Relaxed structures from a DFT study of interstitial H in a stack of amorphous HfO2 and amorphous SiO2 between TiN(001) electrodes with 1.7 more O per nm²

They can include metastable forms and reference structures, such as a clean host or a free molecule. Learned potentials proposed many of the starting structures, and made any amorphous part.

A periodic cell (HHf35N65O122Si24Ti65), relaxed in r2SCAN:
312
Lattice="10.79 0 0 0 10.79 0 -0.2897 2.055 31.5144" pbc="T T T"
N 6.374 0.301 0.041
N 3.921 1.954 0.045
N 5.526 4.427 0.017
N 0.558 7.732 0.009
N 8.851 9.422 0.034
N 2.236 10.235 0.037
N 8.049 2.748 0.102
Ti 3.476 4.025 0.141
N 9.692 5.281 0.07
Ti 0.993 5.702 0.135
Ti 5.108 6.502 0.143
N 7.177 6.888 0.064
Ti 2.634 8.152 0.143
N 4.676 8.56 0.056
Ti 4.304 10.637 0.082
Ti 5.951 2.341 0.164
Ti 6.403 0.276 2.142
N 8.463 0.7 2.098
Ti 10.537 1.112 2.079
N 1.802 1.527 2.081
Ti 3.851 1.919 2.129
N 5.967 2.351 2.127
Ti 8.097 2.759 2.113
N 10.118 3.186 2.083
Ti 1.362 3.549 2.127
N 3.465 4.014 2.117
N 7.621 4.836 2.1
Ti 9.656 5.257 2.122
N 0.967 5.677 2.104
Ti 3.044 6.09 2.122
N 5.131 6.51 2.117
Ti 7.233 6.933 2.115
N 9.273 7.344 2.084
Ti 0.509 7.785 2.135
N 2.623 8.176 2.115
N 6.799 8.998 2.09
Ti 8.863 9.423 2.11
N 0.141 9.838 2.072
Ti 2.196 10.285 2.11
N 4.301 10.659 2.118
Ti 5.587 4.436 2.16
Ti 4.732 8.601 2.151
N 6.382 0.281 4.24
N 10.526 1.121 4.235
Ti 5.961 2.347 4.216
N 8.036 2.772 4.247
N 1.382 3.601 4.227
Ti 3.453 4.018 4.219
N 5.545 4.434 4.236
N 9.687 5.265 4.223
Ti 0.983 5.689 4.208
N 3.049 6.098 4.246
Ti 5.118 6.513 4.207
N 7.207 6.922 4.238
N 0.558 7.766 4.221
Ti 2.629 8.174 4.226
N 4.72 8.588 4.238
Ti 6.804 9.01 4.228
N 8.867 9.419 4.216
Ti 0.145 9.845 4.25
Ti 4.294 10.67 4.239
Ti 8.451 0.706 4.292
Ti 1.808 1.53 4.291
N 3.872 1.946 4.256
Ti 10.103 3.183 4.275
Ti 7.624 4.842 4.266
Ti 9.277 7.34 4.257
N 2.217 10.256 4.257
N 5.95 2.357 6.34
Ti 1.358 3.616 6.341
N 3.451 4.03 6.322
Ti 5.54 4.441 6.309
Ti 9.68 5.272 6.311
N 0.97 5.694 6.341
N 5.131 6.515 6.316
Ti 0.566 7.774 6.315
N 2.645 8.182 6.336
Ti 4.731 8.586 6.318
Ti 8.88 9.414 6.322
Ti 6.38 11.061 6.34
N 8.447 0.702 6.372
Ti 10.523 1.11 6.37
N 1.795 1.538 6.379
Ti 3.872 1.961 6.419
Ti 8.015 2.786 6.399
N 10.091 3.192 6.383
N 7.611 4.85 6.354
Ti 3.072 6.109 6.392
Ti 7.187 6.92 6.385
N 9.281 7.342 6.364
N 6.803 9.005 6.376
N 0.148 9.839 6.371
Ti 2.216 10.249 6.412
N 4.3 10.663 6.363
Ti 8.415 0.659 8.43
Ti 1.743 1.594 8.434
Ti 5.92 2.368 8.419
Ti 10.102 3.25 8.424
Ti 3.438 4.048 8.367
N 5.516 4.445 8.368
Ti 7.597 4.823 8.426
N 9.689 5.265 8.405
Ti 0.913 5.721 8.415
Ti 5.154 6.529 8.387
Ti 9.335 7.339 8.439
N 0.571 7.771 8.43
Ti 2.659 8.181 8.41
N 4.758 8.602 8.396
N 8.884 9.412 8.406
Ti 0.114 9.777 8.45
Ti 4.369 10.599 8.371
N 3.846 1.942 8.539
N 1.342 3.649 8.467
N 3.059 6.11 8.514
N 7.221 6.929 8.528
Ti 6.828 9.059 8.495
N 6.362 11.07 8.465
N 10.519 1.121 8.567
N 8.009 2.773 8.603
N 2.262 10.255 8.725
O 8.493 0.716 10.502
O 5.828 2.494 10.497
O 7.573 4.819 10.503
O 5.187 6.485 10.536
O 9.23 7.15 10.521
O 2.898 8.103 10.454
O 0.176 9.902 10.485
O 1.656 1.93 10.601
O 3.116 4.046 10.586
O 1.011 5.845 10.57
Hf 3.261 6.137 10.648
O 7.128 8.945 10.597
Hf 3.851 2.125 10.672
O 10.075 3.065 10.681
Hf 7.169 6.841 10.691
Hf 7.775 2.838 10.843
Hf 2.159 9.835 10.995
Hf 10.577 1.009 11.055
Hf 1.013 3.951 11.336
O 3.972 10.871 11.254
Hf 10.501 7.083 11.975
Hf 7.884 10.154 12.002
O 1.371 8.238 12.389
O 6.8 1.135 12.539
O 1.304 11.13 12.494
O 10.489 5.073 12.593
O 2.685 5.581 12.641
O 9.458 1.064 12.74
O 9.349 8.827 12.723
O 3.843 2.183 12.755
O 8.001 3.481 12.816
O 7.15 6.713 12.831
O 6.085 9.524 12.94
O 5.114 4.487 13.125
Hf 4.92 11.22 13.174
O 1.39 3.213 13.446
Hf 6.874 4.87 13.747
Hf 2.309 7.22 13.816
Hf 3.405 3.948 13.935
Hf 8.104 1.774 14.046
O 4.149 7.84 13.986
O 10.539 7.008 14.161
Hf 6.17 7.954 14.202
Hf 1.804 1.112 14.269
O 3.317 10.441 14.262
O 8.197 10.403 14.459
Hf -0.095 4.787 14.566
Hf 9.813 8.993 14.692
O 9.722 3.006 15.038
O 1.83 5.537 15.049
O 0.173 10.736 15.016
O 5.884 11.633 15.034
O 3.482 2.15 15.107
O 6.784 3.271 15.135
O 6.067 6.177 15.19
O 8.575 5.255 15.423
O 1.745 8.404 15.406
O 8.042 8.116 15.47
O 4.251 4.28 15.814
O 5.586 9.115 15.831
Hf 3.577 9.242 15.971
O 8.225 1.506 16.17
Hf 5.11 2.343 16.238
O 1.277 1.967 16.258
Hf 7.139 10.406 16.312
Hf 10.247 1.106 16.59
Hf 8.274 3.575 16.645
O 3.524 7.111 16.573
O -0.054 5.38 16.735
O 10.336 7.972 16.713
Hf 5.021 5.772 16.838
Hf 1.43 6.866 16.815
Hf 8.672 6.745 16.893
O 3.264 10.859 16.988
O 9.113 10.183 17.117
O 6.301 3.858 17.535
O 9.855 2.784 17.731
O 6.744 6.767 17.685
O 6.266 11.785 17.719
Hf 2.257 1.5 17.99
O 4.109 2.542 18.119
O 8.691 4.975 18.229
O 6.915 9.333 18.184
O 0.526 11.047 18.152
O 1.49 8.44 18.263
Hf 10.334 9.216 18.451
Hf 0.1 4.3 18.553
O 1.634 5.771 18.604
O 4.164 8.977 18.728
O 4.484 6.177 18.77
O 1.527 3.1 19.025
O 9.139 7.457 18.999
Hf 5.73 7.86 19.096
Hf 5.789 2.962 19.246
Hf 7.046 10.825 19.445
O 7.718 2.022 19.468
Hf 2.536 9.085 19.834
O 2.722 11.268 19.908
O 8.994 10.263 20.009
H 8.27 2.422 20.148
Hf 2.954 5.613 20.081
Hf 8.421 5.899 20.095
O 5.346 11.924 20.182
O 0.441 9.237 20.45
O 7.088 4.204 20.524
O 4.634 4.331 20.518
O 10.159 4.713 20.515
O 6.33 6.553 20.605
O 6.326 9.265 20.684
O 3.037 7.433 20.756
Si 3.925 11.632 20.921
Si 5.911 5.097 21.23
Si 10.008 9.943 21.264
O 1.741 4.979 21.541
O 4.132 10.17 21.653
Si 0.29 4.455 21.933
O 3.745 2.072 21.951
O 8.435 6.189 22.019
O 10.542 11.253 21.996
Si 5.673 9.732 22.09
O 0.307 2.886 22.291
O 9.276 8.988 22.341
O 6.517 11.051 22.533
O 5.724 5.082 22.815
Si 0.42 12.272 23.049
O 10.381 5.135 23.225
O 5.634 8.66 23.272
O 1.96 11.851 23.354
Si 3.357 1.838 23.538
O 6.556 2.718 23.481
Si 8.932 5.825 23.501
O 0.64 8.399 23.659
Si 9.814 8.571 23.83
Si 6.214 11.975 23.863
Si 6.397 4.237 24.05
O 3.181 9.137 24.05
O 4.611 11.791 24.147
O 7.866 4.875 24.283
O 9.122 7.205 24.315
O 3.183 3.146 24.459
Si 4.604 8.507 24.516
O 10.476 12.148 24.476
O 4.336 6.949 24.835
Si 1.757 8.832 24.758
O 9.541 9.738 24.901
O 7.091 11.438 25.059
O 5.404 4.213 25.328
O 1.242 10.168 25.483
Si -0.228 10.862 25.493
Si 3.859 3.874 25.768
O 1.968 7.617 25.81
O 5.12 9.158 25.899
O 2.974 5.187 26.086
Si 3.301 6.74 26.095
Si 7.149 11.559 26.691
O 7.849 2.196 26.963
O 10.251 11.313 26.972
O 3.784 3.081 27.152
O 7.865 10.19 27.159
O 5.607 11.691 27.183
O 4.016 7.329 27.432
Si 4.916 8.696 27.473
O 8.205 4.804 27.579
O 8.67 7.49 27.609
O 1.694 12.444 27.617
O 10.168 2.999 27.793
Si 8.571 3.26 27.972
Si 0.118 12.366 28.031
Si 7.913 8.87 28.13
O 6.322 8.459 28.177
O 4.156 9.866 28.314
Si 2.826 2.537 28.368
Si 8.532 6.113 28.527
Si 4.991 11.258 28.622
O 3.914 12.372 29.206
O 2.094 3.521 29.387
O 9.798 5.635 29.435
O 8.089 2.914 29.466
O 8.681 9.288 29.476
O -0.08 11.821 29.506
O 7.335 6.494 29.553
O 6.24 11.061 29.576
Ti 8.14 2.779 31.293
Ti 1.609 3.588 31.271
Ti 9.883 5.277 31.271
Ti 8.951 9.362 31.297
Ti 7.284 6.856 31.365
Ti 6.498 11.075 31.447
Ti -0.144 11.865 31.355
N 10.264 3.199 31.506
N 1.126 5.654 31.501
N 2.759 8.145 31.487

A periodic cell (HHf35N65O122Si24Ti65), relaxed in r2SCAN:
312
Lattice="10.79 0 0 0 10.79 0 -0.2897 2.055 31.5144" pbc="T T T"
N 6.373 0.299 0.045
N 3.92 1.951 0.049
N 5.525 4.425 0.021
N 0.557 7.73 0.011
N 8.851 9.42 0.036
N 2.234 10.232 0.039
N 8.048 2.746 0.105
Ti 3.475 4.023 0.145
N 9.691 5.279 0.074
Ti 0.992 5.7 0.138
Ti 5.107 6.5 0.146
N 7.176 6.886 0.068
Ti 2.634 8.149 0.145
N 4.675 8.558 0.059
Ti 4.303 10.635 0.084
Ti 5.95 2.339 0.167
Ti 6.402 0.274 2.145
N 8.463 0.698 2.101
Ti 10.537 1.109 2.082
N 1.801 1.524 2.084
Ti 3.851 1.916 2.132
N 5.966 2.348 2.13
Ti 8.097 2.757 2.117
N 10.117 3.184 2.086
Ti 1.361 3.547 2.131
N 3.465 4.011 2.121
N 7.62 4.834 2.104
Ti 9.655 5.255 2.126
N 0.966 5.675 2.107
Ti 3.043 6.088 2.125
N 5.131 6.507 2.12
Ti 7.233 6.931 2.118
N 9.273 7.342 2.087
Ti 0.509 7.784 2.138
N 2.622 8.174 2.118
N 6.798 8.996 2.093
Ti 8.863 9.42 2.113
N 0.141 9.836 2.075
Ti 2.195 10.282 2.113
N 4.3 10.656 2.121
Ti 5.586 4.434 2.164
Ti 4.731 8.599 2.155
N 6.382 0.278 4.244
N 10.526 1.118 4.238
Ti 5.961 2.344 4.22
N 1.382 3.598 4.231
Ti 3.453 4.015 4.223
N 5.544 4.431 4.24
N 9.687 5.262 4.227
Ti 0.983 5.686 4.211
N 3.049 6.096 4.25
Ti 5.118 6.51 4.21
N 7.207 6.92 4.242
N 0.558 7.763 4.224
Ti 2.629 8.172 4.229
N 4.72 8.586 4.242
Ti 6.804 9.007 4.232
N 8.867 9.417 4.219
Ti 4.294 10.667 4.243
Ti 8.451 0.703 4.295
Ti 1.808 1.528 4.295
N 3.872 1.943 4.261
N 8.036 2.769 4.251
Ti 10.102 3.18 4.278
Ti 7.624 4.839 4.269
Ti 9.277 7.337 4.26
Ti 0.145 9.842 4.254
N 2.217 10.253 4.26
N 5.95 2.354 6.344
Ti 1.358 3.612 6.345
N 3.451 4.027 6.326
Ti 5.54 4.438 6.312
Ti 9.68 5.269 6.314
N 0.97 5.691 6.344
N 5.132 6.512 6.32
Ti 0.566 7.771 6.319
N 2.645 8.179 6.339
Ti 4.731 8.583 6.322
Ti 8.88 9.411 6.326
Ti 6.38 11.059 6.344
N 8.447 0.699 6.377
Ti 10.523 1.107 6.373
N 1.795 1.536 6.384
Ti 3.872 1.958 6.424
Ti 8.015 2.783 6.404
N 10.091 3.189 6.387
N 7.611 4.846 6.358
Ti 3.072 6.106 6.395
Ti 7.187 6.916 6.389
N 9.281 7.339 6.368
N 6.803 9.002 6.38
N 0.148 9.836 6.375
Ti 2.216 10.246 6.416
N 4.3 10.66 6.367
Ti 8.416 0.655 8.435
Ti 1.743 1.591 8.438
Ti 5.919 2.364 8.425
Ti 10.102 3.246 8.429
Ti 3.439 4.045 8.371
N 5.516 4.441 8.372
Ti 7.597 4.817 8.43
N 9.689 5.262 8.408
Ti 0.913 5.718 8.417
Ti 5.154 6.526 8.391
Ti 9.336 7.336 8.443
N 0.571 7.768 8.434
Ti 2.659 8.177 8.413
N 4.758 8.599 8.399
N 8.885 9.408 8.41
Ti 4.37 10.596 8.377
N 3.846 1.939 8.546
N 1.342 3.646 8.472
N 3.059 6.107 8.518
N 7.221 6.925 8.53
Ti 6.828 9.056 8.498
Ti 0.114 9.775 8.454
N 6.363 11.066 8.471
N 10.52 1.119 8.569
N 8.009 2.768 8.609
N 2.262 10.252 8.729
O 8.501 0.708 10.508
O 5.827 2.494 10.504
O 7.574 4.811 10.511
O 5.187 6.479 10.54
O 9.231 7.145 10.525
O 2.903 8.101 10.455
O 0.176 9.904 10.491
O 1.656 1.93 10.61
O 3.118 4.044 10.586
O 1.01 5.842 10.571
O 7.131 8.938 10.602
Hf 3.851 2.125 10.678
O 10.075 3.062 10.684
Hf 3.262 6.135 10.652
Hf 7.171 6.834 10.691
Hf 7.776 2.828 10.848
Hf 2.159 9.831 10.996
Hf 10.578 1.009 11.068
Hf 1.016 3.951 11.338
O 3.973 10.867 11.252
Hf 10.504 7.074 11.977
Hf 7.892 10.141 12.007
O 1.374 8.233 12.383
O 6.801 1.124 12.525
O 1.312 11.128 12.504
O 10.485 5.062 12.594
O 2.676 5.566 12.64
O 9.459 1.072 12.749
O 9.359 8.812 12.733
O 3.826 2.171 12.768
O 8.001 3.469 12.826
O 7.145 6.706 12.831
O 6.088 9.515 12.942
O 5.109 4.478 13.14
Hf 4.919 11.208 13.171
O 1.38 3.214 13.471
Hf 6.876 4.865 13.745
Hf 2.299 7.211 13.814
Hf 8.078 1.754 14.049
Hf 3.405 3.94 13.959
O 4.143 7.82 13.979
O 10.573 6.996 14.162
Hf 6.154 7.941 14.195
Hf 1.814 1.1 14.28
O 3.327 10.426 14.268
O 8.208 10.395 14.441
Hf -0.067 4.754 14.563
Hf 9.825 8.985 14.703
O 1.852 5.518 15.05
O 0.189 10.732 15.024
O 5.907 11.632 15.007
O 3.486 2.138 15.127
O 9.73 2.988 15.083
O 6.786 3.27 15.141
O 6.075 6.167 15.2
O 8.585 5.258 15.411
O 1.744 8.39 15.412
O 8.034 8.121 15.467
O 4.263 4.26 15.835
O 5.576 9.103 15.826
Hf 3.569 9.229 15.992
O 8.216 1.494 16.176
O 1.257 2.005 16.273
Hf 5.127 2.314 16.259
Hf 7.146 10.373 16.296
Hf 10.245 1.111 16.586
Hf 8.276 3.582 16.623
O 3.519 7.09 16.572
O -0.023 5.306 16.726
O 10.336 7.929 16.706
Hf 5.016 5.764 16.843
Hf 1.429 6.833 16.812
Hf 8.648 6.744 16.891
O 3.237 10.864 16.973
O 9.139 10.158 17.069
O 6.326 3.813 17.551
O 6.736 6.751 17.694
O 6.232 11.707 17.67
O 9.759 2.724 17.85
Hf 2.26 1.511 17.989
O 4.118 2.543 18.14
O 0.53 11.045 18.141
O 8.696 4.981 18.212
O 1.495 8.433 18.243
O 6.949 9.302 18.177
Hf 10.337 9.204 18.434
Hf 0.094 4.287 18.56
O 1.62 5.769 18.619
O 4.164 8.982 18.681
O 4.484 6.17 18.771
O 1.508 3.087 19.036
O 9.138 7.457 18.987
Hf 5.727 7.868 19.093
H 8.546 2.314 19.207
Hf 5.791 2.994 19.289
Hf 7.042 10.826 19.419
O 7.688 1.999 19.543
Hf 2.537 9.105 19.804
O 2.738 11.278 19.897
O 9.008 10.262 19.968
Hf 2.95 5.64 20.094
Hf 8.423 5.903 20.095
O 5.363 11.941 20.175
O 0.45 9.243 20.429
O 7.069 4.268 20.497
O 10.166 4.737 20.51
O 4.621 4.363 20.55
O 6.309 6.606 20.63
O 3.052 7.468 20.742
O 6.32 9.288 20.673
Si 3.938 11.644 20.915
Si 5.903 5.144 21.243
Si 10.015 9.961 21.236
O 1.737 5.016 21.55
O 4.138 10.185 21.648
O 3.755 2.082 21.945
Si 0.29 4.47 21.933
O 8.427 6.193 22.017
O 10.561 11.266 21.966
Si 5.677 9.744 22.088
O 0.335 2.903 22.284
O 9.282 9.008 22.317
O 6.519 11.057 22.541
O 5.733 5.103 22.827
Si 0.428 12.281 23.029
O 10.373 5.141 23.225
O 5.633 8.664 23.264
O 1.966 11.857 23.344
Si 3.361 1.846 23.533
O 6.554 2.73 23.492
Si 8.928 5.836 23.5
O 0.642 8.414 23.643
Si 9.815 8.589 23.808
Si 6.217 11.984 23.866
O 3.182 9.146 24.044
Si 6.399 4.25 24.06
O 4.612 11.799 24.146
O 7.866 4.892 24.295
O 9.122 7.224 24.297
O 3.187 3.153 24.456
Si 4.605 8.514 24.509
O 10.48 12.156 24.454
Si 1.756 8.841 24.747
O 4.333 6.956 24.828
O 9.54 9.753 24.883
O 7.093 11.446 25.063
O 5.403 4.226 25.336
O 1.241 10.177 25.474
Si -0.228 10.875 25.476
Si 3.857 3.882 25.768
O 1.964 7.625 25.798
O 5.122 9.162 25.893
O 2.97 5.194 26.082
Si 3.296 6.748 26.087
Si 7.152 11.563 26.693
O 7.851 2.2 26.968
O 10.25 11.328 26.956
O 3.778 3.088 27.152
O 7.867 10.193 27.162
O 5.61 11.697 27.186
O 4.01 7.337 27.424
Si 4.915 8.7 27.467
O 8.205 4.806 27.584
O 8.67 7.492 27.612
O 1.694 12.444 27.621
O 10.17 3.003 27.801
Si 8.572 3.262 27.977
Si 0.116 12.366 28.028
Si 7.911 8.872 28.13
O 6.32 8.46 28.173
O 4.156 9.87 28.31
Si 2.826 2.539 28.369
Si 8.531 6.116 28.53
Si 4.991 11.26 28.622
O 3.914 12.376 29.207
O 2.093 3.521 29.39
O 9.797 5.636 29.439
O 8.088 2.916 29.471
O 8.677 9.287 29.479
O -0.085 11.815 29.502
O 7.335 6.497 29.557
O 6.238 11.06 29.58
Ti 8.14 2.777 31.296
Ti 1.607 3.586 31.271
Ti 9.882 5.276 31.273
Ti 8.949 9.36 31.298
Ti 7.283 6.854 31.368
Ti 6.497 11.073 31.448
Ti -0.145 11.862 31.352
N 10.264 3.196 31.508
N 1.125 5.652 31.505
N 2.758 8.143 31.491

A periodic cell (HHf35N65O122Si24Ti65), relaxed in r2SCAN:
312
Lattice="10.79 0 0 0 10.79 0 -0.2897 2.055 31.5144" pbc="T T T"
N 10.585 1.162 -0.001
N 5.561 4.442 0.029
N 0.588 7.745 0.019
N 8.881 9.429 0.041
N 2.272 10.244 0.037
N 6.409 0.314 0.051
N 3.957 1.968 0.052
N 8.081 2.761 0.11
Ti 3.509 4.038 0.15
N 9.724 5.298 0.081
Ti 1.026 5.719 0.147
N 7.213 6.902 0.081
N 4.709 8.571 0.072
Ti 4.333 10.648 0.083
Ti 5.987 2.355 0.169
Ti 5.14 6.515 0.154
Ti 2.672 8.165 0.151
N 8.5 0.712 2.106
Ti 10.569 1.126 2.075
N 1.836 1.542 2.08
Ti 3.886 1.938 2.135
N 6.004 2.365 2.132
Ti 8.136 2.776 2.128
N 10.153 3.203 2.095
Ti 1.397 3.565 2.136
N 3.501 4.029 2.129
N 7.657 4.85 2.114
Ti 9.692 5.276 2.129
N 1.002 5.691 2.119
Ti 3.08 6.102 2.136
N 5.168 6.523 2.135
Ti 7.272 6.946 2.134
N 9.309 7.356 2.105
Ti 0.539 7.788 2.145
N 2.658 8.187 2.121
N 6.834 9.01 2.1
Ti 8.899 9.434 2.119
N 0.174 9.851 2.075
Ti 2.228 10.299 2.128
N 4.339 10.672 2.117
Ti 6.444 0.288 2.152
Ti 5.621 4.453 2.169
Ti 4.774 8.61 2.16
N 6.421 0.293 4.247
N 10.564 1.134 4.237
Ti 6.005 2.365 4.23
N 1.421 3.619 4.24
Ti 3.493 4.04 4.231
N 9.726 5.279 4.243
Ti 1.017 5.707 4.216
Ti 5.155 6.527 4.234
N 0.596 7.779 4.238
Ti 2.67 8.182 4.238
Ti 6.843 9.019 4.241
N 8.905 9.429 4.235
Ti 0.18 9.849 4.236
N 2.255 10.268 4.238
Ti 4.338 10.681 4.232
Ti 8.494 0.72 4.303
Ti 1.841 1.548 4.281
N 3.912 1.961 4.251
N 8.077 2.785 4.253
Ti 10.139 3.2 4.29
N 5.584 4.449 4.251
Ti 7.665 4.855 4.284
N 3.086 6.115 4.266
N 7.246 6.936 4.258
Ti 9.315 7.35 4.289
N 4.759 8.6 4.252
N 5.996 2.372 6.345
N 3.491 4.051 6.341
Ti 5.577 4.467 6.332
Ti 9.73 5.288 6.347
Ti 0.603 7.788 6.338
Ti 4.774 8.593 6.341
Ti 8.915 9.419 6.348
Ti 2.256 10.269 6.343
Ti 6.431 11.062 6.34
N 8.494 0.711 6.379
Ti 10.57 1.115 6.384
N 1.836 1.557 6.369
Ti 3.909 1.988 6.399
Ti 8.064 2.795 6.386
N 10.135 3.204 6.403
Ti 1.401 3.639 6.351
N 7.655 4.862 6.386
N 1.01 5.713 6.372
Ti 3.102 6.118 6.417
N 5.169 6.531 6.351
Ti 7.234 6.939 6.401
N 9.322 7.353 6.4
N 2.684 8.197 6.366
N 6.843 9.013 6.409
N 0.194 9.849 6.389
N 4.342 10.679 6.362
Ti 8.475 0.663 8.438
Ti 1.796 1.57 8.418
Ti 5.99 2.374 8.423
Ti 3.466 4.097 8.402
N 5.554 4.461 8.375
N 9.736 5.274 8.435
Ti 5.172 6.547 8.434
N 4.787 8.628 8.429
N 8.942 9.418 8.43
N 2.296 10.287 8.438
Ti 4.371 10.615 8.371
N 3.896 1.969 8.495
Ti 10.148 3.266 8.462
N 1.391 3.669 8.453
Ti 7.643 4.811 8.475
Ti 0.971 5.746 8.478
Ti 9.375 7.353 8.49
N 0.612 7.787 8.454
Ti 2.685 8.239 8.475
Ti 0.227 9.791 8.511
N 6.402 11.074 8.454
N 10.573 1.116 8.576
N 8.062 2.773 8.602
N 3.096 6.145 8.609
N 7.252 6.932 8.566
Ti 6.85 9.077 8.574
O 5.9 2.48 10.408
O 7.598 4.788 10.504
O 5.202 6.511 10.532
O 2.829 8.181 10.51
O 0.524 9.924 10.516
O 8.53 11.462 10.459
O 1.712 1.95 10.59
Hf 3.881 2.111 10.623
O 3.17 4.091 10.585
O 1.046 5.852 10.626
O 9.262 7.127 10.575
O 7.145 8.929 10.608
O 10.126 3.071 10.674
Hf 3.271 6.224 10.829
Hf 7.202 6.812 10.763
Hf 10.619 1.003 11.026
Hf 7.817 2.759 10.969
O 3.925 10.891 11.188
Hf 1.09 3.937 11.425
Hf 2.245 9.755 11.69
Hf 7.879 10.194 12.046
Hf 10.496 7.025 12.083
O 6.801 1.187 12.466
O 9.349 1.194 12.643
O 4.222 2.314 12.584
O 1.069 11.22 12.576
O 10.539 5.022 12.675
O 2.582 5.452 12.724
O 1.389 8.074 12.671
O 9.423 8.907 12.689
O 7.958 3.549 12.852
O 7.162 6.746 12.874
O 6.087 9.588 12.975
O 5.109 4.659 13.051
O 1.576 3.001 13.338
Hf 4.866 11.293 13.255
O 4.203 7.576 13.412
O 3.098 10.321 13.705
Hf 3.497 3.799 13.794
Hf 6.827 4.906 13.815
Hf 8.032 1.803 14.085
Hf 2.456 7.092 14.086
Hf 5.973 7.957 14.148
O 10.147 6.976 14.213
Hf 1.74 1.056 14.363
O 8.215 10.434 14.393
Hf 10.421 4.902 14.692
Hf 9.712 9.008 14.705
O 3.632 1.851 14.813
O 9.609 3.021 15.03
O 5.965 11.583 14.959
O 6.674 3.239 15.13
O 1.534 5.56 15.142
O 0.097 10.736 15.075
O 5.911 6.193 15.195
O 8.395 5.249 15.523
O 1.737 8.46 15.459
O 7.894 8.226 15.556
O 4.1 4.096 15.739
O 5.251 9.106 15.761
O 8.142 1.485 16.2
Hf 7.06 10.266 16.231
O 1.242 2.085 16.251
Hf 5.042 2.18 16.262
O 3.376 6.916 16.304
Hf 10.179 1.16 16.602
Hf 3.368 9.215 16.583
O 10.262 8.017 16.735
Hf 8.126 3.532 16.755
O 10.537 5.421 16.832
Hf 4.91 5.614 16.797
O 3.055 11.091 16.827
Hf 1.244 6.846 16.881
Hf 8.557 6.768 16.996
O 9.015 10.236 17.167
O 6.135 3.848 17.492
O 6.059 11.529 17.522
O 9.817 2.863 17.671
O 6.595 6.702 17.658
Hf 2.151 1.799 18.082
O 4.125 2.423 18.125
O 1.61 8.663 18.103
O 6.852 9.25 18.124
O 0.464 11.095 18.114
O 8.532 4.968 18.282
Hf 10.31 9.307 18.414
O 2.101 3.925 18.547
Hf 0.094 4.253 18.646
O 4.296 6.251 18.622
O 4.083 9.043 18.554
O 1.163 6.18 18.811
O 9.013 7.457 18.991
Hf 5.659 7.85 19.042
O 7.539 2.041 19.148
H 0.623 2.452 19.321
Hf 5.827 2.987 19.303
Hf 7.037 10.898 19.295
Hf 2.787 5.559 19.891
Hf 2.485 9.123 19.873
O 2.692 11.358 19.858
O 8.987 10.261 19.974
Hf 8.364 5.883 20.125
O 5.342 11.927 20.151
O 0.433 9.233 20.409
O 4.529 4.419 20.489
O 6.994 4.24 20.582
O 10.079 4.681 20.552
O 6.24 6.582 20.563
O 3.055 7.459 20.625
O 6.272 9.308 20.597
Si 3.911 11.665 20.873
Si 5.79 5.149 21.227
Si 9.988 9.956 21.234
O 1.681 4.963 21.464
O 4.076 10.174 21.572
O 3.747 2.079 21.939
Si 0.243 4.456 21.939
O 8.366 6.238 22.041
Si 5.639 9.744 22.013
O 10.572 11.246 21.965
O 0.31 2.901 22.341
O 9.28 9.005 22.332
O 6.461 11.054 22.517
O 5.654 5.114 22.82
Si 0.414 12.265 23.04
O 10.343 5.161 23.221
O 5.592 8.667 23.2
O 1.957 11.848 23.348
Si 3.347 1.846 23.525
O 6.516 2.733 23.463
Si 8.891 5.847 23.501
O 0.633 8.405 23.653
Si 9.806 8.578 23.821
Si 6.19 11.985 23.84
Si 6.359 4.256 24.024
O 3.169 9.146 24.034
O 4.591 11.799 24.151
O 7.825 4.894 24.28
O 9.108 7.221 24.323
O 3.167 3.153 24.452
Si 4.601 8.516 24.471
O 10.468 12.128 24.466
Si 1.752 8.835 24.749
O 4.335 6.961 24.811
O 9.537 9.732 24.911
O 7.087 11.467 25.038
O 5.392 4.218 25.326
O 1.242 10.165 25.491
Si -0.229 10.856 25.492
Si 3.85 3.88 25.756
O 1.971 7.621 25.801
O 5.137 9.165 25.856
O 2.976 5.198 26.085
Si 3.308 6.75 26.074
Si 7.165 11.582 26.664
O 7.874 2.211 26.958
O 10.262 11.319 26.974
O 3.781 3.087 27.146
O 7.879 10.213 27.148
O 5.633 11.716 27.184
O 4.033 7.345 27.406
Si 4.937 8.708 27.431
O 8.233 4.818 27.591
O 8.699 7.508 27.612
O 1.71 12.435 27.639
O 10.192 3.005 27.804
Si 8.594 3.27 27.968
Si 0.131 12.364 28.032
O 6.342 8.466 28.144
Si 7.928 8.889 28.109
O 4.184 9.877 28.288
Si 2.845 2.539 28.368
Si 8.56 6.132 28.528
Si 5.013 11.266 28.612
O 3.939 12.38 29.209
O 2.121 3.525 29.397
O 9.826 5.657 29.441
O 8.115 2.925 29.469
O 8.688 9.305 29.469
O -0.069 11.827 29.515
O 7.368 6.516 29.562
O 6.251 11.062 29.585
Ti 8.173 2.794 31.289
Ti 1.641 3.601 31.269
Ti 9.919 5.295 31.268
Ti 8.976 9.377 31.278
Ti 7.318 6.87 31.371
Ti 6.531 11.087 31.444
Ti -0.107 11.868 31.359
N 1.161 5.668 31.503
N 2.795 8.16 31.501
